Relaxed structures from a DFT study of As on Ge's site next to interstitial H in GeO2 (P42/mnm)

They can include metastable forms and reference structures, such as a clean host or a free molecule. Learned potentials proposed many of the starting structures, and made any amorphous part.

A periodic cell (AsGe47HO96, charge +2), relaxed in HSE06:
145
Lattice="0 8.8155 8.5845 8.8155 0 -8.5845 0 8.8155 -8.5845" pbc="T T T"
O 7.468 7.474 -14.307
Ge 8.814 8.814 -14.285
O 7.956 5.257 -12.867
Ge 6.611 6.613 -12.865
O 7.962 9.672 -12.879
O 7.464 11.88 -11.461
Ge 8.798 13.212 -11.457
O 7.463 7.468 -11.44
Ge 4.405 8.816 -11.445
O 5.762 10.168 -11.442
O 7.966 5.251 -10.013
Ge 6.625 6.601 -10.012
O 5.257 7.959 -10.004
O 3.571 9.67 -9.994
O 7.967 9.68 -10.015
Ge 6.641 11.044 -10.034
O 5.265 12.37 -10.011
O 7.969 14.096 -10.015
O 7.451 3.06 -8.584
O 5.755 5.755 -8.584
O 7.462 7.469 -8.584
O 2.965 7.593 -8.584
H 2.375 8.375 -8.584
Ge 4.57 8.911 -8.584
O 1.357 10.048 -8.584
O 5.813 10.207 -8.584
O 3.033 11.844 -8.584
O 7.473 11.89 -8.584
Ge 4.413 13.227 -8.584
Ge 8.801 13.213 -8.584
O 5.782 14.591 -8.584
O 7.976 0.838 -7.199
Ge 6.571 2.239 -7.161
O 5.242 3.569 -7.151
O 3.555 5.294 -7.165
O 7.966 5.251 -7.155
Ge 6.625 6.601 -7.157
O 0.82 7.953 -7.201
O 5.257 7.959 -7.165
O 3.571 9.67 -7.175
O 7.967 9.68 -7.153
O 5.265 12.37 -7.158
O 7.969 14.096 -7.153
Ge 2.173 6.523 -7.1
Ge 2.209 11.025 -7.137
Ge 6.641 11.044 -7.135
Ge 6.598 15.421 -7.132
O 5.766 1.341 -5.737
O 7.464 3.04 -5.738
O 3.054 3.071 -5.726
Ge 4.406 4.415 -5.71
O 1.325 5.751 -5.695
O 5.752 5.761 -5.731
O 3.021 7.468 -5.739
O 7.463 7.468 -5.728
Ge 4.405 8.816 -5.724
O 1.354 10.143 -5.733
O 5.762 10.168 -5.727
O 3.056 11.868 -5.718
O 7.464 11.88 -5.708
Ge 4.408 13.221 -5.725
Ge 8.798 13.212 -5.712
O 5.759 14.573 -5.713
O 3.553 0.852 -4.29
Ge 6.602 2.197 -4.302
O 5.259 3.552 -4.293
O 3.552 5.268 -4.291
O 7.955 5.257 -4.302
Ge 2.205 6.616 -4.269
Ge 6.611 6.613 -4.304
O 0.852 7.958 -4.29
O 5.252 7.958 -4.299
O 3.553 9.668 -4.295
O 7.962 9.672 -4.289
Ge 2.203 11.018 -4.285
Ge 6.602 11.012 -4.282
O 0.847 12.359 -4.3
O 5.259 12.368 -4.291
O 3.552 14.083 -4.293
O 5.252 16.774 -4.286
O 3.056 3.053 -2.866
Ge 0.001 4.4 -2.858
Ge 4.408 4.406 -2.86
O 1.353 5.75 -2.852
O 5.759 5.757 -2.872
O 3.058 7.464 -2.854
O 7.467 7.474 -2.862
Ge 0 8.817 -2.853
Ge 4.404 8.813 -2.859
Ge 8.814 8.814 -2.883
O 1.351 10.168 -2.861
O 3.054 11.886 -2.858
Ge 4.406 13.23 -2.875
O 1.325 14.566 -2.889
O 5.752 14.577 -2.853
O 5.766 10.156 -2.847
O 7.464 11.856 -2.846
O 3.021 16.283 -2.845
Ge 6.598 6.605 -1.452
Ge 2.173 15.339 -1.485
Ge 2.209 2.21 -1.447
O 0.846 3.524 -1.421
O 3.558 5.254 -1.425
Ge 2.2 6.609 -1.425
O 0.853 7.962 -1.428
O 5.268 7.961 -1.428
O 3.556 9.671 -1.43
O 7.976 9.654 -1.386
Ge 2.204 11.022 -1.43
Ge 6.571 11.054 -1.424
O 0.853 12.384 -1.435
O 5.242 12.385 -1.433
O 3.555 14.109 -1.419
O 0.82 16.768 -1.383
Ge 0.005 4.405 0
O 1.352 5.748 0
O 3.057 7.46 0
O 7.483 7.501 0
Ge 0.007 8.821 0
Ge 4.396 8.81 0
As 8.755 8.803 0
O 1.352 10.176 0
O 5.752 10.173 0
O 3.054 11.89 0
Ge 4.404 13.223 0
O 1.366 14.577 0
O 0.846 3.524 1.422
O 3.558 5.254 1.426
Ge 2.2 6.609 1.425
O 0.853 7.962 1.428
O 5.268 7.961 1.428
O 3.556 9.671 1.431
Ge 2.204 11.022 1.43
O 0.853 12.384 1.435
Ge 0.001 4.4 2.858
O 1.353 5.75 2.853
O 3.058 7.464 2.854
Ge 0 8.817 2.853
Ge 4.404 8.813 2.86
O 1.351 10.168 2.861
Ge 2.205 6.616 4.269
O 0.852 7.958 4.29
Ge 2.203 11.018 4.285
O 0.847 12.359 4.3
O 1.354 10.143 5.733

A periodic cell (AsGe47HO96), relaxed in HSE06:
145
Lattice="0 8.8155 8.5845 8.8155 0 -8.5845 0 8.8155 -8.5845" pbc="T T T"
O 7.498 7.449 -14.322
Ge 8.745 8.875 -14.236
Ge 6.624 6.616 -12.877
O 5.28 7.969 -12.88
O 7.936 9.685 -12.813
O 7.468 7.462 -11.44
Ge 4.411 8.81 -11.447
O 5.746 10.17 -11.432
O 7.464 11.877 -11.433
O 7.951 5.259 -10.018
Ge 6.608 6.61 -10.017
O 5.26 7.957 -10.01
O 3.552 9.659 -10.016
O 7.954 9.669 -10.002
Ge 6.599 11.025 -10.01
O 5.263 12.373 -10.023
O 7.959 14.068 -10.022
O 7.481 3.037 -8.586
Ge 8.809 4.412 -8.591
O 5.752 5.752 -8.586
O 3.043 7.453 -8.572
O 7.462 7.46 -8.588
Ge 4.401 8.812 -8.585
Ge 8.812 8.817 -8.586
O 5.736 10.174 -8.575
O 3.108 11.916 -8.583
O 7.46 11.871 -8.581
Ge 8.806 13.223 -8.585
O 5.275 3.544 -7.153
O 3.578 5.209 -7.157
O 7.952 5.262 -7.159
Ge 6.611 6.606 -7.16
O 5.265 7.964 -7.161
O 7.953 9.67 -7.166
Ge 6.602 11.025 -7.152
Ge 2.21 11.11 -7.159
O 7.957 14.073 -7.151
Ge 6.583 15.41 -7.161
Ge 6.617 2.2 -7.122
Ge 2.283 6.491 -7.128
O 3.493 9.622 -7.135
O 5.272 12.374 -7.139
O 7.898 0.904 -7.001
O 1.131 8.005 -6.865
H 1.833 8.676 -6.942
Ge 8.814 8.814 -5.759
O 5.714 1.381 -5.689
O 3.064 3.048 -5.722
O 7.441 3.1 -5.689
Ge 4.427 4.384 -5.703
Ge 8.803 4.421 -5.714
O 1.366 5.728 -5.71
O 5.753 5.755 -5.724
O 3.163 7.375 -5.691
O 7.461 7.462 -5.738
Ge 4.426 8.801 -5.713
O 1.338 10.212 -5.717
O 5.746 10.169 -5.727
O 3.072 11.884 -5.717
O 7.466 11.867 -5.724
Ge 4.418 13.23 -5.722
Ge 8.813 13.212 -5.723
O 5.762 14.58 -5.718
Ge 6.596 2.22 -4.272
O 5.26 3.555 -4.274
O 3.545 5.238 -4.286
O 7.966 5.274 -4.286
Ge 2.205 6.617 -4.284
Ge 6.614 6.615 -4.3
O 0.849 7.987 -4.263
O 5.282 7.976 -4.283
O 3.543 9.658 -4.297
O 7.956 9.666 -4.332
Ge 2.203 11.024 -4.289
Ge 6.606 11.023 -4.294
O 0.853 12.374 -4.29
O 5.267 12.376 -4.292
O 3.561 14.076 -4.299
O 7.963 14.076 -4.295
Ge 2.213 15.42 -4.303
O 3.064 3.054 -2.866
Ge 0.002 4.41 -2.865
Ge 4.394 4.409 -2.856
O 5.743 5.749 -2.877
O 1.343 5.769 -2.863
O 3.056 7.468 -2.859
O 7.453 7.454 -2.879
Ge 4.403 8.82 -2.861
O 1.349 10.177 -2.852
O 5.745 10.178 -2.869
O 3.064 11.874 -2.863
O 7.464 11.876 -2.868
Ge 0.005 13.221 -2.86
Ge 4.405 13.23 -2.868
O 1.373 14.547 -2.876
O 5.756 14.575 -2.865
O 3.089 16.257 -2.877
Ge 0.007 8.816 -2.831
O 0.881 16.745 -1.6
Ge 6.573 6.576 -1.454
O 7.943 9.666 -1.535
Ge 2.228 2.229 -1.438
O 0.863 3.576 -1.44
O 3.546 5.267 -1.439
Ge 2.208 6.609 -1.428
O 0.858 7.964 -1.418
O 5.245 7.957 -1.442
O 3.555 9.676 -1.429
Ge 2.206 11.022 -1.429
Ge 6.602 11.03 -1.436
O 0.863 12.378 -1.422
O 5.268 12.368 -1.439
O 3.555 14.067 -1.422
Ge 2.209 15.422 -1.447
As 8.772 8.803 -0.127
O 1.419 1.46 -0.007
Ge 4.412 4.414 0.002
O 5.719 5.723 -0.003
O 1.349 5.761 -0.001
O 7.371 7.391 -0.034
O 3.062 7.464 0.001
Ge 4.414 8.816 -0.002
O 1.35 10.171 0
O 5.778 10.155 -0.002
O 3.068 11.869 -0.001
Ge 4.432 13.196 -0.01
O 1.325 14.609 0.016
O 0.851 3.588 1.437
O 3.554 5.267 1.444
Ge 2.21 6.609 1.429
O 0.855 7.963 1.416
O 5.262 7.965 1.438
O 3.557 9.67 1.426
Ge 2.209 11.015 1.428
O 0.861 12.377 1.426
O 1.348 10.169 2.848
O 1.35 5.76 2.857
O 3.064 7.465 2.857
Ge 4.407 8.823 2.866
O 0.861 7.956 4.236
O 3.542 9.656 4.298
Ge 2.199 11.013 4.288
O 0.852 12.366 4.29
Ge 0.011 8.801 5.634
O 1.348 10.179 5.709

A periodic cell (AsGe47HO96, charge +2), relaxed in DD-r2SCAN (24.9% exact exchange):
145
Lattice="0 8.7384 8.5328 8.7384 0 -8.5328 0 8.7384 -8.5328" pbc="T T T"
O 7.406 7.41 -14.221
Ge 8.737 8.736 -14.197
O 7.884 5.212 -12.789
Ge 6.554 6.554 -12.787
O 7.891 9.589 -12.801
O 7.401 7.404 -11.371
Ge 4.367 8.738 -11.376
O 5.709 10.074 -11.372
O 7.401 11.777 -11.39
Ge 8.722 13.095 -11.387
O 7.894 5.206 -9.952
Ge 6.567 6.542 -9.951
O 7.895 9.596 -9.954
Ge 6.583 10.946 -9.972
O 5.221 12.258 -9.95
O 7.898 13.974 -9.954
O 5.214 7.884 -9.943
O 3.536 9.586 -9.932
O 7.391 3.033 -8.532
O 5.704 5.701 -8.532
O 7.399 7.405 -8.532
O 2.945 7.526 -8.532
H 2.359 8.304 -8.532
Ge 4.527 8.827 -8.532
O 1.338 9.962 -8.532
O 5.76 10.114 -8.532
O 3.011 11.743 -8.532
O 7.411 11.788 -8.532
Ge 4.374 13.109 -8.532
Ge 8.726 13.097 -8.532
O 5.728 14.458 -8.532
O 7.904 0.832 -7.155
O 0.817 7.881 -7.158
Ge 6.517 2.215 -7.117
O 5.2 3.533 -7.107
O 3.522 5.249 -7.122
O 7.894 5.206 -7.112
Ge 2.153 6.467 -7.056
Ge 6.567 6.542 -7.113
O 5.214 7.884 -7.121
O 3.536 9.586 -7.132
O 7.895 9.596 -7.11
Ge 2.191 10.929 -7.093
Ge 6.583 10.946 -7.092
O 5.221 12.258 -7.114
O 7.898 13.974 -7.11
Ge 6.54 15.283 -7.089
O 5.714 1.325 -5.702
O 3.031 3.045 -5.692
O 7.403 3.014 -5.703
Ge 4.369 4.374 -5.676
O 1.312 5.697 -5.66
O 5.7 5.707 -5.696
O 2.998 7.405 -5.705
O 7.401 7.404 -5.693
Ge 4.367 8.738 -5.688
O 1.341 10.051 -5.698
O 5.709 10.074 -5.692
O 3.033 11.766 -5.683
O 7.401 11.777 -5.674
Ge 4.37 13.105 -5.689
Ge 8.722 13.095 -5.677
O 5.707 14.441 -5.678
O 3.52 0.846 -4.264
Ge 6.544 2.176 -4.275
O 5.217 3.517 -4.267
O 3.519 5.223 -4.265
O 7.884 5.212 -4.275
Ge 6.554 6.554 -4.277
O 0.848 7.884 -4.263
O 5.21 7.884 -4.272
O 3.52 9.585 -4.268
O 7.891 9.589 -4.264
Ge 2.184 10.92 -4.258
Ge 6.544 10.915 -4.257
O 0.843 12.247 -4.273
O 5.217 12.256 -4.264
O 3.519 13.961 -4.266
O 5.21 16.623 -4.26
Ge 2.187 6.557 -4.242
O 5.707 5.703 -2.854
Ge 8.737 8.736 -2.867
Ge 4.369 13.113 -2.855
O 1.312 14.436 -2.871
O 3.033 3.027 -2.848
Ge 0.001 4.36 -2.84
Ge 4.37 4.366 -2.842
O 1.339 5.696 -2.835
O 3.034 7.4 -2.836
O 7.406 7.41 -2.844
Ge 0.001 8.738 -2.835
Ge 4.367 8.734 -2.841
O 1.337 10.075 -2.843
O 5.714 10.063 -2.83
O 3.031 11.784 -2.84
O 7.403 11.753 -2.829
O 5.7 14.445 -2.836
O 2.998 16.143 -2.827
Ge 2.153 15.205 -1.475
Ge 2.191 2.19 -1.438
O 0.842 3.49 -1.412
O 3.525 5.21 -1.417
Ge 2.181 6.55 -1.415
Ge 6.54 6.545 -1.442
O 0.848 7.888 -1.419
O 5.225 7.888 -1.419
O 3.523 9.589 -1.421
O 7.904 9.57 -1.377
Ge 2.185 10.925 -1.421
Ge 6.517 10.954 -1.415
O 0.849 12.272 -1.426
O 5.2 12.272 -1.424
O 3.522 13.987 -1.409
O 0.817 16.619 -1.374
Ge 0.005 4.365 0.001
O 1.338 5.693 0.001
O 3.033 7.396 0.001
O 7.421 7.436 0.001
Ge 0.008 8.742 0.001
Ge 4.359 8.733 0.001
As 8.679 8.727 0.001
O 1.338 10.083 0.001
O 5.701 10.078 0.001
O 3.03 11.787 0.001
Ge 4.368 13.106 0.001
O 1.351 14.448 0.001
O 0.842 3.49 1.414
O 3.525 5.21 1.418
Ge 2.182 6.55 1.417
O 0.848 7.888 1.42
O 5.225 7.888 1.42
O 3.523 9.589 1.423
Ge 2.185 10.925 1.422
O 0.849 12.272 1.427
Ge 0.001 4.36 2.841
O 1.339 5.696 2.836
O 3.034 7.4 2.837
Ge 0.001 8.738 2.836
Ge 4.367 8.734 2.843
O 1.337 10.075 2.844
Ge 2.187 6.557 4.243
O 0.848 7.884 4.264
Ge 2.184 10.92 4.26
O 0.843 12.247 4.275
O 1.341 10.051 5.7

A periodic cell (AsGe47HO96), relaxed in DD-r2SCAN (24.9% exact exchange):
145
Lattice="0 8.7384 8.5328 8.7384 0 -8.5328 0 8.7384 -8.5328" pbc="T T T"
O 7.434 7.385 -14.234
Ge 8.671 8.799 -14.152
Ge 6.565 6.558 -12.798
O 5.235 7.896 -12.801
O 7.863 9.602 -12.735
O 7.404 7.399 -11.37
Ge 4.372 8.733 -11.376
O 5.692 10.079 -11.362
O 7.401 11.776 -11.363
O 7.878 5.215 -9.956
Ge 6.55 6.553 -9.955
O 3.518 9.577 -9.956
O 5.22 12.264 -9.961
O 7.885 13.949 -9.961
O 5.215 7.884 -9.948
O 7.881 9.588 -9.941
Ge 6.542 10.929 -9.949
O 7.417 3.012 -8.533
Ge 8.732 4.373 -8.538
O 5.698 5.699 -8.534
O 3.014 7.394 -8.518
O 7.399 7.398 -8.536
Ge 4.361 8.737 -8.532
Ge 8.734 8.74 -8.534
O 5.683 10.083 -8.523
O 3.084 11.816 -8.53
O 7.397 11.771 -8.529
Ge 8.727 13.109 -8.532
Ge 6.559 2.18 -7.078
O 5.231 3.51 -7.108
O 3.543 5.165 -7.114
O 7.878 5.219 -7.115
Ge 2.261 6.436 -7.081
Ge 6.552 6.549 -7.116
O 5.221 7.892 -7.118
O 3.465 9.545 -7.09
O 7.879 9.589 -7.122
Ge 6.544 10.928 -7.108
Ge 2.191 11.011 -7.116
O 5.228 12.265 -7.095
O 7.884 13.955 -7.108
Ge 6.526 15.277 -7.116
O 7.821 0.897 -6.954
H 1.809 8.6 -6.919
O 1.129 7.923 -6.796
O 5.658 1.368 -5.652
O 3.038 3.024 -5.686
O 7.377 3.076 -5.653
Ge 4.386 4.345 -5.668
Ge 8.725 4.382 -5.679
O 1.352 5.672 -5.672
O 5.699 5.702 -5.689
O 3.146 7.308 -5.652
O 7.397 7.4 -5.704
Ge 4.386 8.723 -5.677
Ge 8.736 8.737 -5.724
O 1.321 10.124 -5.68
O 5.693 10.078 -5.691
O 3.047 11.783 -5.682
O 7.403 11.767 -5.688
Ge 4.378 13.115 -5.687
Ge 8.735 13.097 -5.686
O 5.708 14.45 -5.683
O 3.509 5.193 -4.258
O 7.892 5.231 -4.26
Ge 2.185 6.56 -4.256
Ge 6.554 6.557 -4.275
O 5.239 7.905 -4.256
O 3.509 9.577 -4.27
O 7.882 9.584 -4.306
Ge 2.183 10.929 -4.263
Ge 6.547 10.927 -4.267
O 0.848 12.265 -4.263
O 5.223 12.265 -4.265
O 3.527 13.956 -4.271
O 7.889 13.954 -4.267
Ge 2.193 15.285 -4.276
Ge 6.538 2.2 -4.246
O 5.215 3.521 -4.247
O 0.845 7.915 -4.233
O 5.688 5.696 -2.861
O 7.387 7.393 -2.863
O 1.359 14.416 -2.858
O 3.062 16.117 -2.858
O 3.038 3.028 -2.846
Ge 0.002 4.371 -2.845
Ge 4.354 4.368 -2.838
O 1.328 5.716 -2.844
O 3.032 7.405 -2.84
Ge 0.006 8.739 -2.814
Ge 4.363 8.743 -2.843
O 1.334 10.087 -2.833
O 5.694 10.084 -2.848
O 3.039 11.774 -2.845
O 7.404 11.77 -2.847
Ge 0.003 13.106 -2.842
Ge 4.366 13.114 -2.849
O 5.702 14.445 -2.846
O 0.868 16.589 -1.599
O 7.872 9.572 -1.516
Ge 2.206 2.209 -1.426
O 0.858 3.544 -1.43
O 3.513 5.224 -1.429
Ge 6.51 6.517 -1.449
Ge 2.187 6.552 -1.418
O 0.852 7.893 -1.409
O 5.198 7.883 -1.433
O 3.52 9.594 -1.419
Ge 2.185 10.926 -1.419
Ge 6.545 10.931 -1.424
O 0.857 12.27 -1.412
O 5.224 12.258 -1.429
O 3.52 13.947 -1.411
Ge 2.19 15.285 -1.437
As 8.693 8.7 -0.135
O 1.406 1.45 -0.006
Ge 4.373 4.377 0.004
O 1.333 5.709 0
O 5.668 5.673 -0.002
O 7.299 7.334 -0.042
O 3.037 7.402 0.002
Ge 4.374 8.738 -0.001
O 1.333 10.08 0.001
O 5.723 10.063 -0.001
O 3.043 11.767 0
Ge 4.393 13.08 -0.008
O 1.309 14.482 0.018
O 0.846 3.556 1.43
O 3.521 5.225 1.436
Ge 2.189 6.552 1.421
O 0.849 7.891 1.408
O 5.218 7.893 1.43
O 3.522 9.587 1.419
Ge 2.188 10.919 1.42
O 0.855 12.267 1.418
O 1.334 5.708 2.841
O 3.039 7.402 2.841
Ge 4.367 8.746 2.85
O 1.331 10.077 2.832
O 0.854 7.883 4.211
O 3.506 9.574 4.274
Ge 2.178 10.916 4.264
O 0.846 12.254 4.266
Ge 0.008 8.725 5.597
O 1.33 10.086 5.676

A periodic cell (AsGe47HO96, charge +2), relaxed in r2SCAN:
145
Lattice="0 8.8232 8.6103 8.8232 0 -8.6103 0 8.8232 -8.6103" pbc="T T T"
O 7.475 7.481 -14.349
Ge 8.822 8.82 -14.326
O 7.962 5.261 -12.905
Ge 6.618 6.617 -12.903
O 7.969 9.681 -12.916
O 7.471 7.474 -11.474
Ge 4.41 8.823 -11.479
O 5.767 10.173 -11.476
O 7.472 11.89 -11.494
Ge 8.806 13.222 -11.491
Ge 6.647 11.052 -10.063
O 7.973 5.255 -10.043
Ge 6.632 6.605 -10.041
O 5.263 7.961 -10.034
O 3.575 9.68 -10.024
O 7.973 9.688 -10.044
O 5.271 12.377 -10.041
O 7.976 14.109 -10.045
O 7.459 3.062 -8.61
O 5.761 5.757 -8.61
O 7.47 7.475 -8.61
O 2.971 7.601 -8.61
H 2.377 8.386 -8.61
Ge 4.573 8.914 -8.61
O 1.362 10.056 -8.61
O 5.818 10.213 -8.61
O 3.038 11.856 -8.61
O 7.481 11.901 -8.61
Ge 4.417 13.236 -8.61
Ge 8.81 13.224 -8.61
O 5.785 14.6 -8.61
O 7.98 0.841 -7.215
Ge 6.578 2.239 -7.181
O 5.248 3.57 -7.172
O 3.559 5.3 -7.187
O 7.973 5.255 -7.176
Ge 6.632 6.605 -7.178
O 0.823 7.955 -7.217
O 5.263 7.961 -7.186
O 3.575 9.68 -7.195
O 7.973 9.688 -7.175
Ge 2.213 11.035 -7.157
Ge 6.647 11.052 -7.156
O 5.271 12.377 -7.179
O 7.976 14.109 -7.174
Ge 6.603 15.431 -7.153
Ge 2.175 6.528 -7.12
O 5.771 1.339 -5.753
O 7.472 3.043 -5.754
O 3.025 7.475 -5.755
O 3.058 3.074 -5.743
Ge 4.411 4.418 -5.727
O 1.327 5.753 -5.711
O 5.757 5.764 -5.748
O 7.471 7.474 -5.746
Ge 4.41 8.823 -5.74
O 1.356 10.149 -5.749
O 5.767 10.174 -5.743
O 3.06 11.879 -5.734
O 7.472 11.89 -5.725
Ge 4.412 13.232 -5.741
Ge 8.806 13.222 -5.729
O 5.763 14.582 -5.729
O 3.556 0.854 -4.303
Ge 6.608 2.197 -4.314
O 5.266 3.553 -4.306
O 3.555 5.273 -4.303
O 7.962 5.261 -4.314
Ge 2.208 6.621 -4.281
Ge 6.618 6.617 -4.317
O 0.854 7.962 -4.3
O 5.258 7.962 -4.311
O 3.556 9.677 -4.306
O 7.969 9.681 -4.303
Ge 2.205 11.027 -4.297
Ge 6.608 11.021 -4.295
O 0.849 12.367 -4.312
O 5.266 12.376 -4.303
O 3.555 14.096 -4.306
O 5.258 16.785 -4.298
O 3.06 3.056 -2.875
Ge 0.002 4.403 -2.866
Ge 4.412 4.408 -2.868
O 1.354 5.752 -2.86
O 5.763 5.759 -2.88
O 3.062 7.471 -2.861
O 7.475 7.481 -2.871
Ge 0.001 8.823 -2.86
Ge 4.409 8.819 -2.867
Ge 8.822 8.82 -2.894
O 1.352 10.174 -2.868
O 5.771 10.162 -2.856
O 3.058 11.897 -2.866
O 7.472 11.866 -2.855
Ge 4.411 13.241 -2.882
O 1.327 14.576 -2.898
O 5.757 14.587 -2.861
O 3.025 16.299 -2.854
Ge 2.213 2.211 -1.452
Ge 6.603 6.608 -1.456
Ge 2.175 15.352 -1.489
O 0.848 3.524 -1.425
O 3.561 5.259 -1.429
Ge 2.202 6.613 -1.428
O 0.855 7.966 -1.432
O 5.273 7.965 -1.432
O 3.559 9.68 -1.434
O 7.98 9.664 -1.394
Ge 2.207 11.031 -1.434
Ge 6.578 11.062 -1.428
O 0.855 12.393 -1.438
O 5.248 12.393 -1.437
O 3.559 14.123 -1.422
O 0.823 16.778 -1.392
Ge 0.005 4.408 0.001
O 1.353 5.75 0.001
O 3.061 7.466 0.001
O 7.487 7.504 0.001
Ge 0.008 8.827 0.001
Ge 4.401 8.817 0.001
As 8.76 8.811 0.001
O 1.353 10.182 0.001
O 5.757 10.178 0.001
O 3.058 11.9 0.001
Ge 4.409 13.234 0.001
O 1.367 14.588 0.001
O 0.848 3.524 1.426
O 3.561 5.259 1.431
Ge 2.202 6.613 1.429
O 0.855 7.966 1.433
O 5.273 7.965 1.433
O 3.559 9.68 1.435
Ge 2.207 11.031 1.435
O 0.855 12.393 1.44
Ge 0.002 4.403 2.867
O 1.354 5.752 2.862
O 3.062 7.471 2.862
Ge 0.001 8.823 2.861
Ge 4.409 8.819 2.869
O 1.352 10.174 2.87
Ge 2.208 6.621 4.282
O 0.854 7.962 4.302
Ge 2.205 11.027 4.298
O 0.849 12.367 4.313
O 1.356 10.149 5.75

A periodic cell (AsGe47HO96), relaxed in r2SCAN:
145
Lattice="0 8.8232 8.6103 8.8232 0 -8.6103 0 8.8232 -8.6103" pbc="T T T"
O 7.507 7.456 -14.364
Ge 8.754 8.882 -14.276
Ge 6.629 6.622 -12.914
O 5.286 7.975 -12.918
O 7.94 9.693 -12.851
O 7.475 7.469 -11.473
Ge 4.414 8.817 -11.48
O 5.749 10.178 -11.465
O 7.471 11.889 -11.466
O 5.268 12.383 -10.052
O 7.964 14.082 -10.051
O 7.956 5.265 -10.046
Ge 6.613 6.616 -10.045
O 5.265 7.963 -10.039
O 3.551 9.667 -10.045
O 7.958 9.679 -10.031
Ge 6.604 11.035 -10.039
O 7.489 3.039 -8.611
Ge 8.816 4.416 -8.615
O 5.754 5.756 -8.61
O 3.046 7.46 -8.596
O 7.469 7.468 -8.612
Ge 4.404 8.819 -8.61
Ge 8.819 8.824 -8.61
O 5.738 10.182 -8.6
O 3.11 11.926 -8.608
O 7.466 11.882 -8.606
Ge 8.812 13.234 -8.609
O 5.28 3.546 -7.174
O 3.579 5.214 -7.178
O 7.956 5.267 -7.179
Ge 6.616 6.612 -7.18
O 5.269 7.97 -7.181
O 3.492 9.632 -7.155
O 7.957 9.679 -7.186
Ge 6.607 11.034 -7.173
Ge 2.213 11.12 -7.178
O 5.276 12.384 -7.159
O 7.961 14.085 -7.171
Ge 6.589 15.423 -7.18
Ge 6.62 2.204 -7.144
Ge 2.282 6.494 -7.149
O 7.906 0.902 -7.026
H 1.83 8.683 -6.98
O 1.124 8.011 -6.896
O 7.467 7.47 -5.754
Ge 8.82 8.822 -5.774
O 5.719 1.381 -5.706
O 3.068 3.052 -5.738
O 7.45 3.101 -5.706
Ge 4.429 4.388 -5.719
Ge 8.81 4.425 -5.73
O 1.364 5.732 -5.726
O 5.755 5.758 -5.739
O 3.164 7.383 -5.708
Ge 4.428 8.808 -5.728
O 1.335 10.22 -5.732
O 5.748 10.177 -5.743
O 3.075 11.895 -5.732
O 7.473 11.878 -5.74
Ge 4.421 13.242 -5.738
Ge 8.819 13.223 -5.739
O 5.765 14.592 -5.734
Ge 6.601 2.222 -4.284
O 5.265 3.557 -4.286
O 3.546 5.244 -4.298
O 7.97 5.279 -4.298
Ge 2.207 6.622 -4.295
Ge 6.618 6.62 -4.311
O 0.852 7.993 -4.275
O 5.287 7.982 -4.295
O 3.542 9.666 -4.309
O 7.96 9.675 -4.344
Ge 2.204 11.033 -4.3
Ge 6.61 11.032 -4.306
O 0.854 12.383 -4.302
O 5.272 12.386 -4.304
O 3.562 14.09 -4.311
O 7.968 14.09 -4.307
Ge 2.214 15.434 -4.315
O 3.067 3.058 -2.873
Ge 0 4.414 -2.872
Ge 4.397 4.412 -2.863
O 1.342 5.773 -2.87
O 5.746 5.753 -2.884
O 3.06 7.475 -2.866
O 7.461 7.462 -2.886
Ge 4.406 8.828 -2.868
O 1.348 10.184 -2.859
O 5.746 10.186 -2.877
O 3.067 11.885 -2.871
O 7.47 11.889 -2.877
Ge 0.004 13.233 -2.868
Ge 4.408 13.242 -2.876
O 1.372 14.558 -2.884
O 5.759 14.587 -2.872
O 3.093 16.271 -2.885
Ge 0.006 8.823 -2.838
O 0.883 16.759 -1.601
Ge 6.579 6.583 -1.457
O 7.946 9.678 -1.541
Ge 2.209 15.437 -1.451
Ge 2.228 2.229 -1.441
O 0.863 3.577 -1.443
O 3.547 5.272 -1.442
Ge 2.209 6.615 -1.431
O 0.859 7.97 -1.421
O 5.252 7.963 -1.444
O 3.556 9.685 -1.431
Ge 2.207 11.032 -1.431
Ge 6.607 11.04 -1.441
O 0.864 12.388 -1.425
O 5.273 12.379 -1.442
O 3.555 14.081 -1.425
As 8.774 8.817 -0.121
O 1.415 1.458 -0.004
Ge 4.415 4.418 0.004
O 5.723 5.729 -0.001
O 1.348 5.765 0.001
O 7.381 7.4 -0.03
O 3.066 7.471 0.002
Ge 4.417 8.823 0
O 1.348 10.178 0.001
O 5.782 10.162 -0.001
O 3.071 11.88 0
Ge 4.434 13.208 -0.009
O 1.323 14.621 0.017
O 0.852 3.589 1.443
O 3.555 5.272 1.449
Ge 2.211 6.615 1.435
O 0.856 7.968 1.422
O 5.268 7.972 1.444
O 3.559 9.679 1.432
Ge 2.21 11.025 1.433
O 0.863 12.386 1.431
O 1.349 5.764 2.867
O 3.067 7.472 2.867
Ge 4.41 8.83 2.876
O 1.347 10.176 2.858
O 0.862 7.961 4.251
O 3.543 9.665 4.312
Ge 2.2 11.022 4.303
O 0.853 12.376 4.304
Ge 0.01 8.808 5.654
O 1.347 10.186 5.727
